Relaxed structures: Fd-3m TiW(100) [bcc (100)] on Pnma SrCO3(101)

5 cells of TiW(100) on 2 of SrCO3(101), with [031] along [010]; the film is strained by +2.5% and +1.9% in the plane and −2.9% along its normal. The learned potential PET-MAD placed the film on the substrate, for up to three pairs of terminations. DFT then relaxed up to 6 Å on each side of the interface, with the rest of the substrate held and the rest of the film rigid, and the same atoms of each slab alone.

The interface (32 C, 96 O, 32 Sr, 40 Ti and 40 W atoms), relaxed in r2SCAN+rVV10:
240
Lattice="10.2148 0 0 0 10.2787 0 0 0 44.8" pbc="T T F"
O 2.699 10.059 6.82
O 4.949 10.053 6.825
O 7.807 10.059 6.82
O 10.057 10.053 6.825
C 3.825 0.295 7.141
C 8.932 0.295 7.141
Sr 1.27 1.914 7.303
Sr 6.378 1.914 7.303
O 0.164 4.204 7.647
O 5.272 4.204 7.647
O 2.385 4.184 7.673
O 7.492 4.184 7.673
O 3.827 1.422 7.802
O 8.934 1.422 7.802
C 1.277 4.77 7.922
C 6.384 4.77 7.922
Sr 1.274 8.334 7.959
Sr 6.381 8.334 7.959
O 1.282 5.925 8.531
O 6.389 5.925 8.531
O 3.829 7.765 8.659
O 8.937 7.765 8.659
Sr 3.829 5.321 9.443
Sr 8.936 5.321 9.443
C 3.829 8.764 9.464
C 8.936 8.764 9.464
O 1.277 1.886 9.737
O 6.384 1.886 9.737
O 2.717 9.292 9.844
O 4.94 9.289 9.848
O 7.824 9.292 9.844
O 10.048 9.289 9.848
Sr 3.83 1.368 10.402
Sr 8.938 1.368 10.402
C 1.278 3.012 10.37
C 6.385 3.012 10.37
O 2.391 3.546 10.72
O 7.498 3.546 10.72
O 0.164 3.553 10.707
O 5.271 3.553 10.707
O 2.717 6.633 11.597
O 4.944 6.63 11.601
O 7.825 6.633 11.597
O 10.051 6.63 11.601
Sr 1.277 8.806 11.931
Sr 6.384 8.806 11.931
C 3.831 7.151 11.982
C 8.938 7.151 11.982
O 0.158 0.875 12.468
O 2.395 0.875 12.468
O 5.266 0.875 12.468
O 7.503 0.875 12.468
Sr 1.277 4.817 12.74
Sr 6.384 4.817 12.74
O 3.831 8.241 12.672
O 8.938 8.241 12.672
C 1.277 1.408 12.841
C 6.384 1.408 12.841
O 3.831 4.31 13.522
O 8.938 4.31 13.522
O 1.277 2.426 13.633
O 6.384 2.426 13.633
C 3.831 5.328 14.315
C 8.938 5.328 14.315
Sr 3.831 1.919 14.415
Sr 8.938 1.919 14.415
O 1.277 8.774 14.483
O 6.384 8.774 14.483
O 2.712 5.861 14.688
O 4.949 5.861 14.688
O 7.82 5.861 14.688
O 10.056 5.861 14.688
Sr 3.831 8.209 15.225
Sr 8.938 8.209 15.225
C 1.277 9.864 15.174
C 6.384 9.864 15.174
O 0.158 0.116 15.549
O 2.395 0.116 15.549
O 5.266 0.116 15.549
O 7.503 0.116 15.549
O 2.712 3.217 16.444
O 4.949 3.217 16.444
O 7.82 3.217 16.444
O 10.056 3.217 16.444
C 3.831 3.748 16.819
C 8.938 3.748 16.819
Sr 1.277 5.403 16.768
Sr 6.384 5.403 16.768
O 0.158 7.751 17.305
O 2.395 7.751 17.305
O 5.266 7.751 17.305
O 7.503 7.751 17.305
O 3.831 4.838 17.51
O 8.938 4.838 17.51
Sr 1.277 1.415 17.577
Sr 6.384 1.415 17.577
C 1.277 8.283 17.678
C 6.384 8.283 17.678
O 3.831 0.907 18.36
O 8.938 0.907 18.36
O 1.277 9.302 18.47
O 6.384 9.302 18.47
C 3.831 1.925 19.152
C 8.938 1.925 19.152
O 1.277 5.37 19.32
O 6.384 5.37 19.32
Sr 3.831 8.794 19.253
Sr 8.938 8.794 19.253
O 2.712 2.458 19.525
O 4.949 2.458 19.525
O 7.82 2.458 19.525
O 10.056 2.458 19.525
C 6.393 6.458 19.997
Sr 3.796 4.822 20.083
Sr 8.956 4.795 20.086
C 1.273 6.452 20.05
O 2.388 6.991 20.399
O 5.283 7.01 20.355
O 7.514 6.97 20.382
O 0.158 6.942 20.46
O 7.831 10.076 21.176
O 10.061 10.001 21.355
O 2.846 10.076 21.356
Sr 1.288 1.965 21.542
C 8.936 0.315 21.587
Sr 6.405 2.047 21.553
C 3.867 0.405 21.865
O 5.002 10.052 21.978
O 5.248 4.381 22.119
O 7.478 4.35 22.078
O 8.93 1.462 22.166
O 3.815 1.617 22.239
O 2.245 4.329 22.16
O 0.026 4.276 22.318
Sr 6.454 8.164 22.435
C 6.383 4.884 22.483
C 1.141 4.845 22.599
Sr 1.331 8.444 22.818
O 6.418 5.875 23.294
O 1.173 5.882 23.365
O 3.747 7.464 23.36
O 8.869 8.044 23.491
O 1.421 1.102 23.856
O 6.525 2.282 24.025
Sr 3.68 5.054 24.086
O 7.598 9.772 24.126
Sr 8.905 5.675 24.205
C 8.688 9.113 24.202
C 3.983 8.157 24.411
Sr 9.039 1.72 24.646
Sr 5.044 0.445 24.73
C 1.866 1.942 24.7
C 6.478 3.307 24.8
O 5.199 8.193 24.893
O 3.059 8.907 24.903
O 9.684 9.559 24.902
O 3.094 1.938 25.105
O 1.061 2.878 25.124
O 5.395 3.82 25.185
O 7.636 3.794 25.171
Ti 5.839 7.959 26.968
Ti 9.873 9.752 27.022
Ti 3.637 2.011 27.14
Ti 7.821 3.937 27.236
Ti 1.678 5.99 27.228
W 0.779 2.948 27.333
W 2.726 9.018 27.276
W 4.841 4.898 27.381
W 6.855 0.791 27.476
W 8.91 6.954 27.472
Ti 8.941 1.79 28.494
Ti 4.748 10.067 28.493
W 1.699 0.796 28.605
Ti 2.749 3.938 28.634
Ti 6.811 5.96 28.629
W 3.8 6.997 28.606
W 5.807 2.863 28.709
W 9.906 4.879 28.696
Ti 0.758 8.005 28.653
W 7.846 8.994 28.682
Ti 6.836 0.799 30.159
W 3.76 1.829 30.204
Ti 0.683 2.852 30.194
W 7.869 3.891 30.235
Ti 4.794 4.942 30.192
W 1.735 5.955 30.215
Ti 8.875 6.969 30.212
W 5.788 8.007 30.186
Ti 2.772 9.047 30.156
W 9.913 10.069 30.193
Ti 1.732 0.809 31.742
W 8.878 1.838 31.763
Ti 5.804 2.865 31.77
W 2.748 3.898 31.772
Ti 9.906 4.928 31.786
W 6.829 5.962 31.778
Ti 3.771 6.994 31.757
W 0.713 8.022 31.773
Ti 7.858 9.05 31.757
W 4.79 10.065 31.752
W 6.835 0.818 33.294
Ti 3.77 1.846 33.294
W 0.706 2.874 33.294
Ti 7.856 3.902 33.294
W 4.792 4.929 33.294
Ti 1.727 5.957 33.294
W 8.878 6.985 33.294
Ti 5.813 8.013 33.294
W 2.749 9.041 33.294
Ti 9.899 10.069 33.294
W 1.727 0.818 34.826
W 5.813 2.873 34.826
W 9.899 4.929 34.826
W 3.77 6.985 34.826
W 7.856 9.04 34.826
Ti 8.874 1.845 34.86
Ti 2.745 3.9 34.86
Ti 6.831 5.956 34.86
Ti 0.702 8.012 34.86
Ti 4.788 10.068 34.86
Ti 6.833 0.817 36.43
W 3.77 1.844 36.408
Ti 0.704 2.873 36.43
W 7.856 3.9 36.408
Ti 4.79 4.929 36.43
W 1.727 5.956 36.408
Ti 8.876 6.985 36.43
W 5.813 8.011 36.408
Ti 2.747 9.04 36.43
W 9.899 10.067 36.408
W 8.877 1.84 37.71
W 2.748 3.896 37.71
W 6.834 5.951 37.71
W 0.705 8.007 37.71
W 4.791 10.063 37.71
Ti 1.732 0.824 37.936
Ti 5.818 2.879 37.936
Ti 9.904 4.935 37.936
Ti 3.775 6.991 37.936
Ti 7.861 9.046 37.936

The strained slab of Fd-3m TiW(100) [bcc (100)] alone (40 Ti and 40 W atoms), relaxed in r2SCAN+rVV10:
80
Lattice="10.2148 0 0 0 10.2787 0 0 0 24" pbc="T T F"
Ti 3.779 1.898 6.617
Ti 7.865 3.954 6.617
Ti 1.736 6.01 6.617
Ti 5.822 8.066 6.617
Ti 9.908 10.121 6.617
W 6.844 0.87 6.869
W 0.715 2.925 6.869
W 4.801 4.981 6.869
W 8.887 7.037 6.869
W 2.758 9.093 6.869
W 1.736 0.87 8.129
Ti 8.887 1.898 8.065
W 5.822 2.926 8.129
Ti 2.758 3.954 8.065
W 9.908 4.981 8.129
Ti 6.844 6.01 8.065
W 3.779 7.037 8.129
Ti 0.715 8.065 8.065
W 7.865 9.093 8.129
Ti 4.801 10.121 8.065
Ti 6.844 0.87 9.645
Ti 0.715 2.926 9.645
Ti 4.801 4.982 9.645
Ti 8.887 7.037 9.645
Ti 2.758 9.093 9.645
W 3.779 1.898 9.67
W 7.865 3.954 9.67
W 1.736 6.009 9.67
W 5.822 8.065 9.67
W 9.908 10.121 9.67
Ti 1.736 0.87 11.241
W 8.887 1.898 11.233
Ti 5.822 2.926 11.241
W 2.758 3.954 11.233
Ti 9.908 4.981 11.241
W 6.844 6.01 11.233
Ti 3.779 7.037 11.241
W 0.715 8.065 11.233
Ti 7.865 9.093 11.241
W 4.801 10.121 11.233
W 6.844 0.87 12.763
Ti 3.779 1.898 12.763
W 0.715 2.926 12.763
Ti 7.865 3.954 12.763
W 4.801 4.982 12.763
Ti 1.736 6.009 12.763
W 8.887 7.037 12.763
Ti 5.822 8.065 12.763
W 2.758 9.093 12.763
Ti 9.908 10.121 12.763
W 1.736 0.87 14.295
Ti 8.883 1.897 14.329
W 5.822 2.925 14.295
Ti 2.754 3.953 14.329
W 9.908 4.981 14.295
Ti 6.84 6.008 14.329
W 3.779 7.037 14.295
Ti 0.711 8.064 14.329
W 7.865 9.093 14.295
Ti 4.797 10.12 14.329
Ti 6.842 0.87 15.899
W 3.779 1.896 15.877
Ti 0.713 2.925 15.899
W 7.865 3.952 15.877
Ti 4.799 4.981 15.899
W 1.736 6.008 15.877
Ti 8.885 7.037 15.899
W 5.822 8.063 15.877
Ti 2.756 9.092 15.899
W 9.908 10.119 15.877
W 8.886 1.892 17.179
W 2.757 3.948 17.179
W 6.843 6.003 17.179
W 0.714 8.059 17.179
W 4.8 10.115 17.179
Ti 1.741 0.876 17.405
Ti 5.827 2.931 17.405
Ti 9.913 4.987 17.405
Ti 3.784 7.043 17.405
Ti 7.87 9.098 17.405
